Relaxed structures: P63/mmc C(0001) on Fm-3m ErSb(100)

14 cells of C(0001) on 4 of ErSb(100), with [1-100] along [011]; the film is strained by +1.7% and +0.7% in the plane and +0.3% along its normal. The learned potential PET-MAD placed the film on the substrate, for up to three pairs of terminations. DFT then relaxed up to 6 Å on each side of the interface, with the rest of the substrate held and the rest of the film rigid, and the same atoms of each slab alone.

The strained slab of P63/mmc C(0001) alone (C112), relaxed in r2SCAN+rVV10:
112
Lattice="4.3272 0 0 0 17.3088 0 0 0 24" pbc="T T F"
C 0.784 0.542 6.988
C 3.672 0.541 6.986
C 1.508 1.778 6.986
C 2.948 1.778 6.988
C 0.785 3.015 6.988
C 3.672 3.014 6.986
C 2.948 4.25 6.988
C 1.508 4.252 6.986
C 0.782 5.487 6.988
C 3.67 5.487 6.986
C 1.507 6.722 6.986
C 2.947 6.724 6.988
C 0.785 7.96 6.988
C 3.673 7.96 6.986
C 1.509 9.196 6.986
C 2.949 9.196 6.988
C 0.784 10.432 6.988
C 3.672 10.433 6.986
C 1.507 11.67 6.986
C 2.946 11.668 6.988
C 0.784 12.907 6.988
C 3.672 12.904 6.986
C 1.509 14.143 6.986
C 2.949 14.141 6.988
C 0.785 15.379 6.988
C 3.673 15.377 6.986
C 1.509 16.615 6.986
C 2.949 16.613 6.988
C 0.911 0.543 10.372
C 2.35 0.542 10.367
C 0.186 1.778 10.367
C 3.073 1.779 10.372
C 0.907 3.016 10.372
C 2.347 3.014 10.367
C 3.073 4.249 10.372
C 0.185 4.254 10.367
C 0.912 5.489 10.372
C 2.352 5.487 10.367
C 0.189 6.725 10.367
C 3.076 6.723 10.372
C 0.913 7.961 10.372
C 2.353 7.96 10.367
C 0.186 9.196 10.367
C 3.073 9.198 10.372
C 0.91 10.432 10.372
C 2.35 10.435 10.367
C 0.188 11.669 10.367
C 3.075 11.67 10.372
C 0.91 12.906 10.372
C 2.35 12.906 10.367
C 0.187 14.143 10.367
C 3.075 14.142 10.372
C 0.911 15.379 10.372
C 2.351 15.378 10.367
C 0.187 16.615 10.367
C 3.074 16.615 10.372
C 0.846 0.545 13.745
C 3.732 0.545 13.745
C 1.569 1.782 13.745
C 3.01 1.782 13.745
C 0.846 3.018 13.745
C 3.732 3.018 13.745
C 1.569 4.254 13.745
C 3.01 4.254 13.745
C 0.846 5.491 13.745
C 3.732 5.491 13.745
C 1.569 6.727 13.745
C 3.01 6.727 13.745
C 0.846 7.963 13.745
C 3.732 7.963 13.745
C 1.569 9.2 13.745
C 3.01 9.2 13.745
C 0.846 10.436 13.745
C 3.732 10.436 13.745
C 1.569 11.672 13.745
C 3.01 11.672 13.745
C 0.846 12.909 13.745
C 3.732 12.909 13.745
C 1.569 14.145 13.745
C 3.01 14.145 13.745
C 0.846 15.381 13.745
C 3.732 15.382 13.745
C 1.569 16.618 13.745
C 3.01 16.618 13.745
C 0.799 0.536 17.253
C 2.24 0.536 17.254
C 0.077 1.772 17.254
C 2.963 1.772 17.253
C 0.799 3.009 17.253
C 2.24 3.009 17.254
C 0.077 4.245 17.254
C 2.963 4.245 17.253
C 0.799 5.481 17.253
C 2.24 5.481 17.254
C 0.077 6.718 17.254
C 2.963 6.718 17.253
C 0.799 7.954 17.253
C 2.24 7.954 17.254
C 0.077 9.19 17.254
C 2.963 9.19 17.253
C 0.799 10.427 17.253
C 2.24 10.427 17.254
C 0.077 11.663 17.254
C 2.963 11.663 17.253
C 0.799 12.899 17.253
C 2.24 12.899 17.254
C 0.077 14.136 17.254
C 2.963 14.136 17.253
C 0.799 15.372 17.253
C 2.24 15.372 17.254
C 0.077 16.608 17.254
C 2.963 16.608 17.253
